Relaxed structures from a DFT study of these cases:
- an O vacancy with added H near the interface of amorphous Al2O3 on amorphous InGaZnO4
- an O vacancy near the interface of amorphous Al2O3 on amorphous InGaZnO4

They can include metastable forms and reference structures, such as a clean host or a free molecule. Learned potentials proposed many of the starting structures, and made any amorphous part.

A periodic cell (Al52Ga20In20O158Zn20), relaxed in r2SCAN:
270
Lattice="11 0 0 0 11 0 0 0 25.6374" pbc="T T T"
O 7.596 9.552 0.117
O 0.253 9.951 0.179
Ga 8.292 3.779 0.35
In 2.564 4.015 0.491
O 5.71 7.228 0.538
Zn 3.553 0.609 0.705
Zn 7.168 0.323 0.879
In 3.597 7.619 0.969
O 1.409 7.736 1.042
Ga 5.684 5.369 1.083
O 8.931 5.372 1.07
In 9.381 9.095 1.052
O 5.892 3.306 1.18
O 3.831 5.487 1.197
In 10.94 6.17 1.201
O 3.323 9.852 1.533
O 3.082 2.276 1.627
O 9.098 2.676 1.6
O 0.401 0.971 1.705
Zn 0.009 2.902 1.674
Zn 1.449 9.676 1.831
O 0.953 4.502 2.132
O 5.8 0.345 2.344
O 8.711 10.701 2.339
O 9.623 7.572 2.514
Ga 5.763 2.177 2.581
O 6.364 5.618 2.838
Ga 10.312 0.332 3.045
Zn 8.411 5.873 2.964
O 4.28 7.75 3.012
Ga 2.809 2.084 3.435
O 0.338 9.754 3.443
Zn 8.847 2.923 3.522
In 4.233 9.917 3.467
O 1.014 6.754 3.617
O 7.142 2.15 3.805
O 4.557 2.742 3.885
Zn 4.968 4.763 3.994
Ga 1.307 4.917 3.962
Ga 10.697 8.007 3.98
O 2.843 0.393 4.084
O 9.37 4.614 4.215
Zn 2.849 7.17 4.204
In 7.32 10.987 4.159
O 1.542 3.046 4.296
In 6.003 7.382 4.296
O 10.064 1.499 4.429
O 3.17 5.239 4.544
O 5.978 9.443 4.458
O 7.918 6.94 4.967
Zn 1.556 10.229 5.015
O 2.925 8.874 5.09
O 8.756 10.092 5.404
Ga 5.675 2.496 5.513
O 6.154 4.295 5.51
Zn 0.109 3.014 5.654
O 10.649 8.181 5.774
O 6.524 0.952 5.938
O 0.835 4.984 5.883
In 8.291 5.031 5.944
O 5.018 6.877 6.114
In 9.746 0.589 6.433
In 2.771 4.182 6.441
O 4.097 2.433 6.59
In 8.626 8.293 6.578
O 0.814 10.812 6.724
Zn 0.26 6.59 6.765
In 3.841 8.358 6.928
O 9.694 2.686 6.982
Zn 2.685 1 7.091
O 1.472 2.61 7.156
Zn 5.655 5.46 7.343
O 4.1 10.471 7.328
O 9.372 6.362 7.381
O 1.727 7.733 7.617
In 6.29 10.896 7.688
O 7.396 4.469 7.764
O 7.006 8.904 7.819
Ga 0.785 9.343 7.881
O 8.398 0.469 8.09
O 4.01 4.591 8.104
In 8.05 2.591 8.461
Ga 4.372 2.751 8.545
O 6.033 1.911 8.639
O 10.088 9.09 8.627
In 0.218 3.108 8.771
Zn 8.475 5.572 8.996
O 3.238 1.26 9.121
O 4.166 8.392 9.055
O 5.95 6.168 9.244
Ga 3.809 10.293 9.235
O 1.903 9.831 9.357
O 9.398 3.864 9.597
Zn 2.248 7.666 9.582
O 10.822 1.255 9.698
In 6.288 8.204 9.662
In 9.276 10.907 9.931
O 1.715 3.918 9.972
O 5.562 10.501 9.958
Zn 1.538 0.576 10.107
Ga 9.984 7.918 10.127
Ga 4.671 5.299 10.222
O 8.322 7.077 10.25
O 4.562 3.419 10.392
O 0.508 6.972 10.403
Zn 6.043 1.427 10.604
O 8.007 1.519 10.582
O 3.202 6.417 10.739
Ga 2.877 2.985 11.142
O 9.775 9.385 11.309
In 9.244 2.858 11.559
In 1.271 5.367 11.559
O 2.173 1.393 11.712
O 3.38 9.341 11.848
Zn 7.521 6.218 11.919
Ga 4.227 7.514 11.947
O 5.892 8.482 11.94
O 5.438 5.909 11.965
O 10.98 3.721 12.138
Zn 5.049 10.372 12.231
O 5.189 1.309 12.338
O 8.122 4.461 12.393
O 2.813 4.187 12.52
O 10.139 1.195 12.829
Ga 0.979 1.292 13.079
Ga 9.789 8.86 13.067
O 8.294 7.675 13.223
Zn 4.314 4.942 13.316
Ga 2.289 9.096 13.316
O 0.562 8.239 13.444
O 3.273 7.29 13.497
O 0.679 5.553 13.706
Ga 6.677 8.418 13.717
Ga 5.856 2.095 13.813
O 7.701 2.195 13.947
Al 0.054 3.954 13.872
O 1.527 10.75 13.921
O 6.287 10.186 14.023
Al 7.848 4.011 14.057
O 5.825 3.945 14.17
O 1.038 2.588 14.384
O 9.473 9.894 14.54
In 9.303 1.028 14.746
Al 0.684 6.951 14.678
O 9.549 3.817 14.833
O 7.514 5.47 15.071
O 5.703 7.561 15.145
O 3.1 9.188 15.117
Al 3.689 7.456 15.295
O 4.097 5.631 15.362
O 5.297 1.391 15.496
Al 5.798 5.303 15.636
O 10.211 7.2 15.607
Al 1.934 10.409 15.634
Al 6.231 10.87 15.63
O 1.994 6.76 15.811
O 3.071 3.345 15.992
Al 8.649 6.452 16.035
Al 9.78 8.932 15.996
Al 1.405 2.494 16.146
O 7.882 0.244 16.192
Al 2.508 5.037 16.165
O 8.141 8.181 16.319
O 0.437 9.619 16.328
O 2.24 0.956 16.359
O 10.544 1.851 16.502
O 0.738 4.233 16.465
Al 4.521 2.599 16.582
Al 9.872 3.581 16.666
Al 6.424 8.067 16.833
O 5.555 9.713 16.761
O 5.699 3.925 16.89
O 8.098 2.812 17.189
O 8.971 5.135 17.203
O 6.642 6.249 17.322
O 4.011 7.647 17.31
Al 7.292 4.34 17.58
Al 8.006 1.145 17.682
O 2.675 10.099 17.709
Al 4.187 9.317 17.776
O 2.623 5.228 17.944
Al 0.92 9.523 18.022
Al 2.512 0.909 18.232
O 4.212 1.749 18.169
O 1.541 2.485 18.188
Al 2.783 6.902 18.379
O 10.283 3.481 18.529
Al 1.133 4.305 18.485
O 10.156 9.021 18.505
O 6.619 0.504 18.587
Al 10.843 1.788 18.645
O 6.735 8.412 18.635
O 1.413 7.979 18.697
O 0.755 0.141 18.789
O 9.313 0.795 18.785
O 0.115 5.741 18.842
Al 7.221 6.729 19.069
Al 9.463 5.018 19.189
O 7.489 4.726 19.303
O 8.942 6.806 19.348
Al 10.678 7.395 19.258
Al 5.464 1.574 19.383
O 4.575 9.417 19.533
Al 6.404 9.88 19.641
Al 9.511 10.25 19.613
O 3.494 6.767 20.025
O 2.755 0.429 20.172
O 1.835 4.268 20.323
O 6.173 2.817 20.426
O 6.035 6.389 20.359
O 0.337 1.922 20.513
O 7.995 10.082 20.451
Al 1.014 0.308 20.656
O 5.457 0.474 20.788
Al 6.231 4.628 20.751
Al 4.881 7.646 20.83
O 9.769 4.661 20.924
Al 2.973 5.43 21.046
O 0.073 7.377 20.999
O 10.59 10.243 20.985
Al 3.947 10.425 20.983
Al 1.282 3.027 21.439
O 6.033 8.932 21.421
O 4.407 4.487 21.552
O 3.061 8.862 21.7
Al 6.655 1.699 21.833
Al 0.035 5.67 21.793
Al 1.488 7.922 21.926
Al 7.541 9.627 22.095
O 1.827 6.186 22.189
O 8.301 2.363 22.256
O 7.213 4.843 22.274
O 1.192 0.154 22.439
O 2.687 2.412 22.447
Al 8.89 4.185 22.394
O 0.431 3.958 22.643
O 4.435 7.155 22.618
Al 10.606 10.205 22.811
O 7.008 0.152 22.896
Al 4.14 3.352 22.903
O 9.024 9.103 22.913
O 3.968 10.829 22.875
O 5.582 2.326 23.11
O 9.766 5.944 23.058
Al 2.517 0.826 23.282
O 0.589 8.715 23.261
Al 3.887 8.742 23.391
O 4.941 6.205 23.596
Al 6.646 5.75 23.676
Al 9.287 7.493 23.72
Al 5.493 0.031 23.846
Al 8.777 1.783 23.884
O 10.08 0.574 24.043
O 7.526 7.239 24.048
O 9.32 3.581 24.196
O 5.406 9.266 24.201
Al 0.098 3.969 24.351
O 2.772 8.353 24.646
O 4.058 3.497 24.652
O 2.164 0.588 24.934
O 6.677 4.617 25.038
Al 0.976 8.433 25.027
Al 5.725 2.716 25.064
Al 6.559 8.302 25.138
O 7.537 1.968 25.159
O 0.979 5.21 25.185
O 10.201 7.681 25.229
O 5.213 0.931 25.306
O 0.567 2.599 25.331
Al 0.468 0.774 25.493
